Computed properties of V4Ga2CN (P-3m1)

This crystal was built from Ti4Ga2CN (P-3m1; itself a constructed crystal) by replacing Ti by V.

How was it computed?
The geometry is from r2SCAN (our DFT code, 500 eV cutoff) under symmetry constraints. Values from PBEsol (our DFT code) follow a separate relaxation.

Computing times, on virtual CPUs of a shared AMD EPYC server
Method | k-points | One run
r2SCAN (our DFT code) | 15×15×3 | 48 s on 1 CPU
PBEsol (our DFT code) | 15×15×3 | 24 s on 1 CPU
SCAN+rVV10 (VASP) | 15×15×3 | not given
LAK (VASP) | 15×15×3 | not given
HSE06 (our DFT code) | 12×12×3 | 29 s on 6 CPUs
HSE12s (our DFT code) | 12×12×3 | 35 s on 6 CPUs
PBEsol+DMFT (w2dynamics) | 16×16×4 | not given
One run is the wall time to compute the 8-atom cell from scratch, at fixed geometry with those k-points, plus any analysis of its bands, orbitals and charges, which differs between methods. DMFT's k-points and times are for primitive cells, which can have fewer atoms, and one run covers its bands and all the iterations of its loop.

The formation energy's elemental references include diamond-cubic C. The resistivity is only the part that phonons cause in a perfect, ordered crystal, by the Boltzmann equation with harmonic phonons and no thermal expansion. In tests, half of 74 compounds measured 1.1 to 2 times r2SCAN's value, or 1.2 to 2.1 times PBEsol's, in part from their defects. A quarter measured more, carbides often several times as much, and a few about a third less than was computed. The mean over directions is the inverse of the mean conductivity, and is near a polycrystal's value.

Where are the atoms?
The crystal is trigonal (P-3m1). Its primitive cell in fractional coordinates:
a, b, c = 2.903, 2.903, 12.747 Å; α, β, γ = 90°, 90°, 120°
C 0 0 0
N 0 0 0.5
V 0.3333 0.6667 0.0867
V 0.6667 0.3333 0.9133
V 0.3333 0.6667 0.4152
V 0.6667 0.3333 0.5848
Ga 0.3333 0.6667 0.749
Ga 0.6667 0.3333 0.251

What is known of its stability?
At 0 K, r2SCAN finds no imaginary vibration in a supercell of 400 atoms.

What does the calculation predict?
Formation energy (eV/atom): r2SCAN gives −0.739, PBEsol gives −0.752
Volume per atom (Å³): r2SCAN gives 11.63, PBEsol gives 11.45
Resistivity from phonons at 300 K (mean over directions), in μΩ cm: r2SCAN gives 23.9, PBEsol gives 21.6
Bulk modulus (GPa): PBEsol gives 193

It has no band gap in r2SCAN, and the states at the Fermi level are mainly V d. It has none in HSE06 or HSE12s either. Dynamical mean-field theory (PBEsol+DMFT in w2dynamics; U = 5.8 eV and J = 0.64 eV on V d; a static U of 6 eV on N p) describes the paramagnet at 600 K. Such results depend on U and J, and some true Mott insulators stay metals. The paramagnet is a Fermi liquid. It has a mass enhancement of 1.3 and no large unscreened d moment.